Relaxed point defects in Sr3SbN (Pm-3m)

Each is one defect in a periodic cell, named by the atoms that it adds and removes. Nearby atoms may have rearranged, and its site needn't be the most stable one. Unless it was free, the lattice is the bulk crystal's, which may come from another functional.

One interstitial H atom (HN10Sb10Sr30, charge +1), loosely relaxed in r2SCAN+rVV10:
51
Lattice="-5.1626 0 -10.3252 5.1626 -10.3252 0 -10.3252 0 5.1626" pbc="T T T"
Sr -5.147 -7.734 -7.756
Sr -0.048 -7.724 -7.756
N -7.746 -2.578 -7.758
Sr -7.76 0 -7.787
N -2.553 -7.736 -7.746
Sr -7.747 -5.151 -7.731
Sr -2.582 -5.146 -7.727
Sr -5.168 -2.603 -7.745
Sb -5.163 -10.32 -5.159
Sb 0.015 -10.315 -5.174
Sr -7.735 -7.755 -5.224
Sr -2.532 -7.749 -5.178
Sb -10.314 -5.162 -5.161
Sb -5.175 -5.176 -5.151
Sr -12.913 -2.597 -5.179
Sr -2.579 -2.572 -5.157
Sr -7.753 -2.516 -5.198
Sb -10.299 -10.301 -5.137
Sr -5.028 -7.815 -2.652
Sr -7.819 -5.031 -2.674
N -7.738 -7.757 -2.598
N -2.565 -7.759 -2.585
N 2.58 -7.752 -2.571
Sr -2.576 -5.167 -2.593
N -12.904 -2.559 -2.584
N -7.747 -2.579 -2.603
Sr -5.149 -2.602 -2.577
N -2.577 -2.59 -2.579
Sr 0.008 -2.597 -2.578
Sr -10.333 -2.514 -2.579
Sr -12.929 -0.054 -2.584
Sr -7.678 -0.016 -2.553
Sr -0.001 -7.73 -2.507
Sr -2.587 -0.025 -2.503
H -7.166 -7.153 -1.988
Sb -5.181 -10.311 -0.014
Sr -2.587 -7.733 0.013
Sr 2.575 -7.712 0.004
Sb -10.305 -5.177 -0.023
Sb -5.216 -5.213 -0.046
Sb 0.001 -5.16 0.007
Sr -7.748 -2.595 -0.005
Sr -2.584 -2.628 -0.002
Sb -5.155 -0.011 0.01
Sr -7.82 -7.832 0.14
Sr -5.157 -7.759 2.584
N -2.574 -7.734 2.595
Sr -7.748 -5.15 2.574
N -7.74 -2.579 2.57
Sr -5.163 -2.583 2.575
Sr -7.735 0 2.565

One interstitial H atom (HN10Sb10Sr30, charge -1), loosely relaxed in r2SCAN+rVV10:
51
Lattice="-5.1626 0 -10.3252 5.1626 -10.3252 0 -10.3252 0 5.1626" pbc="T T T"
N -2.576 -7.724 -7.755
Sr -2.576 -5.147 -7.776
Sr -5.168 -2.574 -7.763
Sr -5.155 -7.751 -7.733
Sr -7.749 -5.183 -7.715
N -7.744 -2.605 -7.746
Sr -7.747 -0.002 -7.748
Sb 0.051 -10.324 -5.168
Sr -7.739 -7.892 -5.167
Sr -2.554 -7.743 -5.174
Sb -10.323 -5.162 -5.167
Sb -5.153 -5.165 -5.174
Sr -7.725 -2.549 -5.166
Sr -2.581 -2.544 -5.188
Sr -12.918 -2.434 -5.168
H -12.91 0.001 -5.166
Sb -10.013 -0.002 -5.143
Sr -12.89 -0.002 -2.722
N -7.735 -7.753 -2.598
Sr -5.141 -7.753 -2.583
Sr -10.329 -7.743 -2.605
N -2.567 -7.741 -2.572
Sr 0.001 -7.711 -2.588
Sr -7.746 -5.183 -2.602
Sr -2.578 -5.172 -2.581
N -12.903 -2.575 -2.596
Sr -10.308 -2.572 -2.595
N -7.732 -2.604 -2.576
Sr -5.163 -2.595 -2.572
N -2.591 -2.6 -2.602
Sr -0.023 -2.567 -2.578
Sr -7.72 -0.009 -2.599
Sr -2.607 -0.006 -2.564
Sb 4.858 -10.323 -0.019
Sr -7.749 -7.766 -0.022
Sr -2.577 -7.771 0.013
Sr 2.559 -7.77 -0.01
Sb -10.318 -5.156 -0.008
Sb -5.169 -5.173 -0.002
Sb -0.006 -5.161 0.004
Sr -2.608 -2.576 0
Sr -7.743 -2.55 0.01
Sb -10.324 -0.002 -0.005
Sb -5.214 -0.001 0.003
N -2.582 -7.754 2.586
N -7.754 -7.735 2.561
Sr -5.179 -7.746 2.598
Sr -7.749 -5.154 2.604
N -7.746 -2.58 2.586
Sr -5.157 -2.571 2.606
Sr -7.759 -0.005 2.719
